Relaxed structures: Si0.875Sn0.125/Si on Si0.875Sn0.125(110)

Each layer is strained to the substrate's lattice, and an alloy is one quasirandom cell.

Bulk Si0.875Sn0.125, strained in its (110) plane (28 Si and 4 Sn atoms), relaxed in r2SCAN+rVV10:
32
Lattice="7.8758 0 0 0 11.138 0 0 0 7.8726" pbc="T T T"
Si 0.003 0 1.006
Si 3.948 0.023 1.026
Si 1.984 4.117 1.024
Si 5.887 4.142 1.006
Si 3.945 5.511 1.011
Si 1.996 9.757 1.014
Si 7.867 5.411 1.116
Si 5.9 9.872 1.116
Si 1.983 2.664 2.838
Si 1.967 8.248 2.842
Si 3.95 1.419 2.917
Si 7.859 1.42 2.916
Si 5.882 2.784 2.931
Si 3.971 6.964 2.917
Si 7.835 6.956 2.9
Si 5.903 8.389 2.922
Si 7.761 5.545 4.773
Si 5.896 9.888 4.772
Si 7.791 0.128 4.9
Si 4.029 0.152 4.886
Sn 1.98 4.127 4.888
Si 5.876 4.157 4.898
Si 4.027 5.643 4.906
Sn 1.988 9.76 4.907
Si 3.973 1.396 6.928
Si 7.838 1.394 6.927
Si 5.905 2.812 6.911
Sn 0.066 6.86 6.921
Si 3.887 6.864 6.933
Sn 5.806 8.499 6.891
Si 1.966 2.689 7.005
Si 2.096 8.34 7.015

Bulk Si, strained in its (110) plane (Si), relaxed in r2SCAN+rVV10:
{"group": "Imma", "cell": {"a": 3.797, "b": 3.938, "c": 5.569}, "sites": [["Si", "4e", 0, 0.25, 0.123]]}

A superlattice of the two layers (120 Si and 8 Sn atoms), relaxed in r2SCAN:
128
Lattice="7.8758 0 0 0 11.138 0 0 0 30.9343" pbc="T T T"
Si 5.904 9.741 0.947
Si 1.962 4.206 0.961
Si 5.904 4.195 0.984
Si 3.949 5.56 1.013
Si 7.856 5.565 0.969
Si 1.961 9.736 0.987
Si 3.945 11.093 0.991
Si 7.858 11.107 1.01
Si 1.97 2.673 2.739
Si 3.962 1.42 2.848
Si 1.963 8.249 2.825
Si 7.839 1.42 2.891
Si 5.888 2.817 2.901
Si 3.974 6.975 2.926
Si 7.823 6.974 2.865
Si 5.898 8.407 2.88
Si 7.764 5.53 4.716
Si 5.887 9.923 4.719
Si 4.023 0.191 4.846
Sn 1.984 4.104 4.829
Si 7.788 0.15 4.882
Si 5.871 4.158 4.88
Si 4.022 5.64 4.892
Sn 1.989 9.786 4.871
Sn 5.804 8.508 6.832
Si 3.971 1.41 6.901
Si 7.836 1.405 6.907
Si 5.904 2.82 6.89
Sn 0.07 6.866 6.859
Si 3.882 6.872 6.905
Si 1.964 2.699 6.973
Si 2.095 8.355 6.976
Si 0.001 0.006 8.847
Si 5.888 4.156 8.847
Si 3.948 0.028 8.862
Si 1.982 4.131 8.863
Si 7.866 5.43 8.944
Si 3.944 5.522 8.853
Si 1.994 9.765 8.854
Si 5.9 9.873 8.944
Si 3.951 1.428 10.75
Si 1.982 2.677 10.682
Si 7.838 6.966 10.738
Si 1.968 8.26 10.684
Si 7.86 1.427 10.75
Si 5.884 2.793 10.766
Si 3.97 6.974 10.752
Si 5.903 8.395 10.759
Si 7.762 5.559 12.617
Si 5.896 9.89 12.615
Si 7.79 0.132 12.729
Si 4.031 0.157 12.716
Sn 1.982 4.137 12.744
Si 5.879 4.169 12.726
Si 4.032 5.653 12.733
Sn 1.989 9.764 12.757
Si 7.834 1.399 14.745
Si 5.911 2.829 14.734
Si 3.985 1.406 14.752
Sn 0.06 6.867 14.777
Si 3.895 6.868 14.758
Sn 5.803 8.524 14.759
Si 1.968 2.68 14.857
Si 2.1 8.337 14.867
Si 0.019 0.018 16.692
Si 3.941 0.056 16.73
Si 5.891 4.135 16.716
Si 3.933 5.508 16.694
Si 2.004 9.777 16.724
Si 1.991 4.098 16.758
Si 0.009 5.404 16.843
Si 5.902 9.893 16.873
Si 0.023 1.404 18.616
Si 5.901 2.739 18.622
Si 0.01 6.955 18.628
Si 3.936 6.96 18.585
Si 1.975 8.34 18.611
Si 5.911 8.326 18.634
Si 3.926 1.404 18.659
Si 1.984 2.762 18.684
Si 1.97 4.204 20.544
Si 5.913 4.185 20.508
Si 0 5.567 20.543
Si 3.945 5.56 20.508
Si 1.969 9.734 20.526
Si 5.913 9.725 20.541
Si 0.002 11.107 20.509
Si 3.943 11.092 20.526
Si 0.002 1.393 22.41
Si 3.94 1.39 22.416
Si 1.972 2.766 22.423
Si 5.908 2.765 22.411
Si 3.943 6.964 22.42
Si 7.875 6.965 22.445
Si 1.969 8.329 22.428
Si 5.91 8.332 22.445
Si 1.97 4.174 24.323
Si 5.907 4.174 24.32
Si 0 5.543 24.33
Si 3.939 5.546 24.321
Si 1.97 9.75 24.321
Si 5.907 9.754 24.33
Si 0.001 11.122 24.32
Si 3.938 11.122 24.324
Si 3.938 1.396 26.225
Si 7.875 1.396 26.225
Si 1.969 2.762 26.218
Si 5.905 2.765 26.225
Si 3.939 6.963 26.225
Si 7.873 6.963 26.223
Si 1.968 8.333 26.219
Si 5.906 8.337 26.223
Si 1.968 4.178 28.107
Si 5.904 4.174 28.131
Si 3.935 5.548 28.13
Si 7.875 5.544 28.116
Si 1.968 9.752 28.113
Si 5.904 9.753 28.118
Si 0 11.123 28.131
Si 3.934 11.122 28.127
Si 0.004 1.396 30.042
Si 3.927 1.393 30.036
Si 1.967 2.78 30.009
Si 5.902 2.756 30.036
Si 0.001 6.967 30.003
Si 3.93 6.967 30.034
Si 1.964 8.343 30.009
Si 5.905 8.323 30
